Relaxed structures: In0.3125Ga0.6875As0.125Sb0.875/In0.4375Al0.25Ga0.3125As0.875Sb0.125 on GaSb(001)

Each layer is strained to the substrate's lattice, and an alloy is one quasirandom cell.

Bulk In0.4375Al0.25Ga0.3125As0.875Sb0.125, strained in its (001) plane (4 Al, 14 As, 5 Ga, 7 In and 2 Sb atoms), relaxed in r2SCAN+rVV10:
32
Lattice="8.6394 0 0 0 8.6394 0 0 0 11.3506" pbc="T T T"
Al 8.506 4.359 0.636
Ga 4.421 4.375 0.653
Ga 4.34 8.569 0.719
In 8.607 8.584 0.729
Sb 2.16 4.413 1.997
As 6.457 4.35 2.091
As 2.276 8.521 2.095
As 6.345 8.623 2.192
Al 6.343 2.193 3.442
In 2.297 2.094 3.519
Ga 2.202 6.523 3.54
Al 6.44 6.464 3.488
As 8.629 6.504 4.753
Sb 8.54 2.14 4.917
As 4.333 6.399 4.875
As 4.439 2.26 5.035
Ga 4.337 4.396 6.366
In 8.634 4.47 6.422
In 4.35 8.586 6.393
In 8.621 8.49 6.467
As 2.282 4.435 7.804
As 6.36 4.451 7.823
As 2.181 8.53 7.926
As 6.464 8.517 7.946
In 6.441 2.185 9.243
In 2.196 2.199 9.277
Ga 2.221 6.446 9.282
Al 6.439 6.461 9.265
As 8.613 6.378 10.535
As 4.358 6.485 10.64
As 8.618 2.246 10.718
As 4.336 2.143 10.823

A superlattice of the two layers (7 Al, 23 As, 23 Ga, 18 In and 25 Sb atoms), relaxed in r2SCAN:
96
Lattice="8.6394 0 0 0 8.6394 0 0 0 35.8177" pbc="T T T"
Ga 4.385 4.363 0.698
Ga 8.587 4.501 0.703
Ga 4.41 8.593 0.701
In 8.576 8.474 0.809
Sb 2.163 4.384 2.122
Sb 2.295 8.6 2.249
Sb 6.487 4.478 2.329
Sb 6.359 8.492 2.461
In 2.141 2.214 3.837
In 6.507 2.192 3.923
In 2.28 6.439 3.991
Ga 6.373 6.45 4.105
Sb 4.292 2.263 5.567
As 4.384 6.396 5.573
Sb 8.597 6.493 5.588
Sb 0.038 2.134 5.655
Ga 4.324 4.422 7.037
Ga -0.001 4.331 7.103
In 4.244 8.565 7.105
Ga 0.092 8.615 7.194
Sb 6.455 4.336 8.593
Sb 2.183 4.351 8.579
As 2.088 8.624 8.671
Sb 6.558 8.635 8.689
Ga 2.156 2.098 10.054
Ga 6.465 2.192 10.142
Ga 2.144 6.556 10.063
Ga 6.473 6.457 10.155
Sb 4.298 2.137 11.644
Sb 0.004 2.248 11.629
Sb 0.015 6.407 11.604
Sb 4.284 6.507 11.626
Ga 4.295 4.332 13.135
Ga 0.003 4.355 13.228
Ga 4.307 8.63 13.195
In 8.626 8.622 13.254
Sb 2.189 4.346 14.708
Sb 6.424 4.412 14.715
Sb 6.349 8.54 14.827
Sb 2.263 8.623 14.829
In 6.427 2.177 16.383
Ga 6.34 6.458 16.422
In 2.205 2.206 16.467
In 2.288 6.441 16.549
Sb 8.491 6.41 17.95
Sb 8.601 2.218 18.092
As 4.467 6.474 18.054
Sb 4.352 2.148 18.208
Ga 4.457 4.46 19.506
Al 8.448 4.358 19.597
Ga 4.379 8.484 19.572
In 8.583 8.586 19.698
Sb 2.173 4.45 20.85
As 6.419 4.354 21.042
As 2.305 8.483 20.971
As 6.32 8.608 21.132
In 2.328 2.099 22.354
Al 6.314 2.185 22.366
Al 6.433 6.462 22.431
Ga 2.207 6.517 22.452
As 8.633 6.501 23.662
Sb 8.562 2.138 23.766
As 4.326 6.39 23.798
As 4.42 2.254 23.946
Ga 4.331 4.387 25.277
In 8.636 4.451 25.308
In 4.343 8.581 25.305
In 8.626 8.503 25.352
As 2.276 4.426 26.703
As 6.365 4.441 26.718
As 2.173 8.531 26.826
As 6.473 8.519 26.839
In 6.444 2.181 28.146
In 2.194 2.196 28.177
Ga 2.218 6.441 28.169
Al 6.445 6.457 28.154
As 8.617 6.365 29.426
As 4.355 6.485 29.522
As 8.623 2.25 29.619
As 4.334 2.135 29.716
Ga 4.416 4.372 30.879
Al 8.516 4.358 30.894
In 8.618 8.575 30.948
Ga 4.336 8.562 30.968
As 6.443 4.347 32.313
Sb 2.18 4.403 32.259
As 2.262 8.519 32.346
As 6.371 8.612 32.403
Al 6.361 2.178 33.634
Al 6.44 6.462 33.7
In 2.29 2.082 33.791
Ga 2.216 6.522 33.792
As 8.614 6.427 34.983
As 4.364 6.483 35.126
As 4.487 2.155 35.243
Sb 8.506 2.224 35.174
